Relaxed surfaces of Ti9N8Pt2 (R-3m)

Miller indices refer to the conventional cell with roughly a = 3.0 Å, c = 78.0 Å. A slab's termination, or an adsorbate's site, needn't be the most stable one. Unless it was free, the lattice is the bulk crystal's, which may come from another functional.

A (0001) slab with F added as an adsorbate (FN56Pt14Ti63), relaxed in r2SCAN with the first 70 atoms held:
134
Lattice="-1.489 7.7371 0 -7.4451 2.579 0 0 0 38.2922" pbc="T T F"
Pt 0 0 6.146
Pt -4.467 2.579 6.146
Pt -1.489 2.579 6.146
Pt -5.956 5.158 6.146
Pt -2.978 5.158 6.146
Pt -7.445 7.737 6.146
Pt -4.467 7.737 6.146
Ti -1.489 0.86 8.144
Ti -5.956 3.439 8.144
Ti -2.978 3.439 8.144
Ti -7.445 6.018 8.144
Ti -4.467 6.018 8.144
Ti -1.489 6.018 8.144
Ti -5.956 8.597 8.144
N -2.978 1.719 9.291
N -7.445 4.298 9.291
N -4.467 4.298 9.291
N -1.489 4.298 9.291
N -5.956 6.877 9.291
N -2.978 6.877 9.291
N -7.445 9.457 9.291
Ti 0 0 10.514
Ti -4.467 2.579 10.514
Ti -1.489 2.579 10.514
Ti -5.956 5.158 10.514
Ti -2.978 5.158 10.514
Ti -7.445 7.737 10.514
Ti -4.467 7.737 10.514
N -1.489 0.86 11.766
N -5.956 3.439 11.766
N -2.978 3.439 11.766
N -7.445 6.018 11.766
N -4.467 6.018 11.766
N -1.489 6.018 11.766
N -5.956 8.597 11.766
Ti -2.978 1.719 13.005
Ti -7.445 4.298 13.005
Ti -4.467 4.298 13.005
Ti -1.489 4.298 13.005
Ti -5.956 6.877 13.005
Ti -2.978 6.877 13.005
Ti -7.445 9.457 13.005
N 0 0 14.215
N -4.467 2.579 14.215
N -1.489 2.579 14.215
N -5.956 5.158 14.215
N -2.978 5.158 14.215
N -7.445 7.737 14.215
N -4.467 7.737 14.215
Ti -1.489 0.86 15.439
Ti -5.956 3.439 15.439
Ti -2.978 3.439 15.439
Ti -7.445 6.018 15.439
Ti -4.467 6.018 15.439
Ti -1.489 6.018 15.439
Ti -5.956 8.597 15.439
N -2.978 1.719 16.672
N -7.445 4.298 16.672
N -4.467 4.298 16.672
N -1.489 4.298 16.672
N -5.956 6.877 16.672
N -2.978 6.877 16.672
N -7.445 9.457 16.672
Ti 0 0 17.896
Ti -4.467 2.579 17.896
Ti -1.489 2.579 17.896
Ti -5.956 5.158 17.896
Ti -2.978 5.158 17.896
Ti -7.445 7.737 17.896
Ti -4.467 7.737 17.896
N -1.489 0.86 19.117
N -5.956 3.439 19.117
N -2.978 3.439 19.117
N -7.445 6.017 19.117
N -4.467 6.018 19.117
N -1.489 6.018 19.117
N -5.956 8.597 19.117
Ti -2.978 1.72 20.354
Ti -7.445 4.298 20.352
Ti -4.467 4.298 20.352
Ti -1.489 4.298 20.352
Ti -5.957 6.877 20.354
Ti -2.978 6.877 20.354
Ti -7.445 9.457 20.352
N 0 0 21.574
N -4.467 2.579 21.574
N -1.489 2.579 21.575
N -5.956 5.158 21.574
N -2.978 5.158 21.575
N -7.445 7.737 21.575
N -4.467 7.737 21.574
Ti -1.489 0.86 22.785
Ti -5.956 3.439 22.783
Ti -2.979 3.44 22.783
Ti -7.446 6.017 22.783
Ti -4.467 6.017 22.785
Ti -1.488 6.018 22.783
Ti -5.957 8.597 22.785
N -2.98 1.72 24.018
N -7.446 4.298 24.023
N -4.467 4.299 24.023
N -1.489 4.298 24.02
N -5.956 6.876 24.018
N -2.977 6.879 24.018
N -7.444 9.456 24.023
Ti -4.466 2.581 25.269
Ti -1.493 2.581 25.271
Ti -5.958 5.158 25.269
Ti -2.975 5.16 25.271
Ti -7.445 7.733 25.271
Ti -4.467 7.737 25.262
Ti -8.933 10.315 25.269
N -1.488 0.861 26.491
N -5.956 3.439 26.494
N -2.978 3.441 26.496
N -7.447 6.017 26.496
N -4.466 6.017 26.491
N -1.487 6.016 26.496
N -5.957 8.597 26.491
Ti -2.979 1.688 27.644
Ti -7.439 4.307 27.634
Ti -4.462 4.289 27.634
Ti -1.489 4.298 27.634
Ti -5.928 6.893 27.644
Ti -3.005 6.894 27.644
Ti -7.456 9.457 27.634
Pt -4.463 2.601 29.633
Pt -1.481 2.588 29.63
Pt -2.974 5.146 29.63
Pt -5.977 5.15 29.633
Pt -7.457 7.74 29.63
Pt -4.467 7.737 29.626
Pt -8.917 10.302 29.633
F -4.467 7.737 31.647

A (0001) slab with F added as an adsorbate (FN56Pt14Ti63), relaxed in r2SCAN with the first 70 atoms held:
134
Lattice="-1.489 7.7371 0 -7.4451 2.579 0 0 0 38.2922" pbc="T T F"
Pt 0 0 6.146
Pt -4.467 2.579 6.146
Pt -1.489 2.579 6.146
Pt -5.956 5.158 6.146
Pt -2.978 5.158 6.146
Pt -7.445 7.737 6.146
Pt -4.467 7.737 6.146
Ti -1.489 0.86 8.144
Ti -5.956 3.439 8.144
Ti -2.978 3.439 8.144
Ti -7.445 6.018 8.144
Ti -4.467 6.018 8.144
Ti -1.489 6.018 8.144
Ti -5.956 8.597 8.144
N -2.978 1.719 9.291
N -7.445 4.298 9.291
N -4.467 4.298 9.291
N -1.489 4.298 9.291
N -5.956 6.877 9.291
N -2.978 6.877 9.291
N -7.445 9.457 9.291
Ti 0 0 10.514
Ti -4.467 2.579 10.514
Ti -1.489 2.579 10.514
Ti -5.956 5.158 10.514
Ti -2.978 5.158 10.514
Ti -7.445 7.737 10.514
Ti -4.467 7.737 10.514
N -1.489 0.86 11.766
N -5.956 3.439 11.766
N -2.978 3.439 11.766
N -7.445 6.018 11.766
N -4.467 6.018 11.766
N -1.489 6.018 11.766
N -5.956 8.597 11.766
Ti -2.978 1.719 13.005
Ti -7.445 4.298 13.005
Ti -4.467 4.298 13.005
Ti -1.489 4.298 13.005
Ti -5.956 6.877 13.005
Ti -2.978 6.877 13.005
Ti -7.445 9.457 13.005
N 0 0 14.215
N -4.467 2.579 14.215
N -1.489 2.579 14.215
N -5.956 5.158 14.215
N -2.978 5.158 14.215
N -7.445 7.737 14.215
N -4.467 7.737 14.215
Ti -1.489 0.86 15.439
Ti -5.956 3.439 15.439
Ti -2.978 3.439 15.439
Ti -7.445 6.018 15.439
Ti -4.467 6.018 15.439
Ti -1.489 6.018 15.439
Ti -5.956 8.597 15.439
N -2.978 1.719 16.672
N -7.445 4.298 16.672
N -4.467 4.298 16.672
N -1.489 4.298 16.672
N -5.956 6.877 16.672
N -2.978 6.877 16.672
N -7.445 9.457 16.672
Ti 0 0 17.896
Ti -4.467 2.579 17.896
Ti -1.489 2.579 17.896
Ti -5.956 5.158 17.896
Ti -2.978 5.158 17.896
Ti -7.445 7.737 17.896
Ti -4.467 7.737 17.896
N -1.489 0.86 19.119
N -5.956 3.439 19.119
N -2.978 3.439 19.119
N -7.445 6.018 19.118
N -4.467 6.018 19.119
N -1.489 6.018 19.118
N -5.956 8.597 19.118
Ti -2.978 1.72 20.355
Ti -7.445 4.299 20.355
Ti -4.467 4.298 20.355
Ti -1.489 4.299 20.355
Ti -5.956 6.877 20.355
Ti -2.978 6.877 20.355
Ti -7.445 9.456 20.355
N 0 0 21.577
N -4.467 2.579 21.578
N -1.489 2.579 21.577
N -5.956 5.158 21.578
N -2.978 5.158 21.578
N -7.445 7.737 21.578
N -4.467 7.737 21.577
Ti -1.489 0.86 22.788
Ti -5.955 3.439 22.787
Ti -2.979 3.439 22.787
Ti -7.446 6.018 22.788
Ti -4.467 6.017 22.787
Ti -1.488 6.018 22.788
Ti -5.956 8.596 22.788
N -2.979 1.719 24.024
N -7.444 4.3 24.024
N -4.467 4.298 24.026
N -1.488 4.299 24.026
N -5.957 6.878 24.026
N -2.977 6.876 24.024
N -7.445 9.456 24.026
Ti -7.444 2.58 25.272
Ti -4.471 2.578 25.276
Ti -1.491 2.579 25.272
Ti -5.956 5.162 25.276
Ti -2.975 5.156 25.276
Ti -7.445 7.737 25.285
Ti -4.466 7.736 25.272
N -1.489 0.86 26.491
N -5.955 3.438 26.498
N -2.978 3.44 26.498
N -7.446 6.02 26.503
N -4.468 6.017 26.498
N -1.487 6.017 26.503
N -5.958 8.595 26.503
Ti -2.983 1.718 27.629
Ti -7.444 4.303 27.629
Ti -4.467 4.298 27.644
Ti -2.974 6.874 27.629
Ti -1.487 4.272 27.662
Ti -5.934 6.892 27.662
Ti -7.469 9.468 27.662
Pt -1.479 2.544 29.631
Pt -4.454 2.583 29.64
Pt -5.959 5.145 29.64
Pt -2.987 5.167 29.64
Pt -1.525 7.746 29.631
Pt -4.441 7.764 29.631
Pt -7.445 7.737 29.652
F -1.489 0.86 31.38
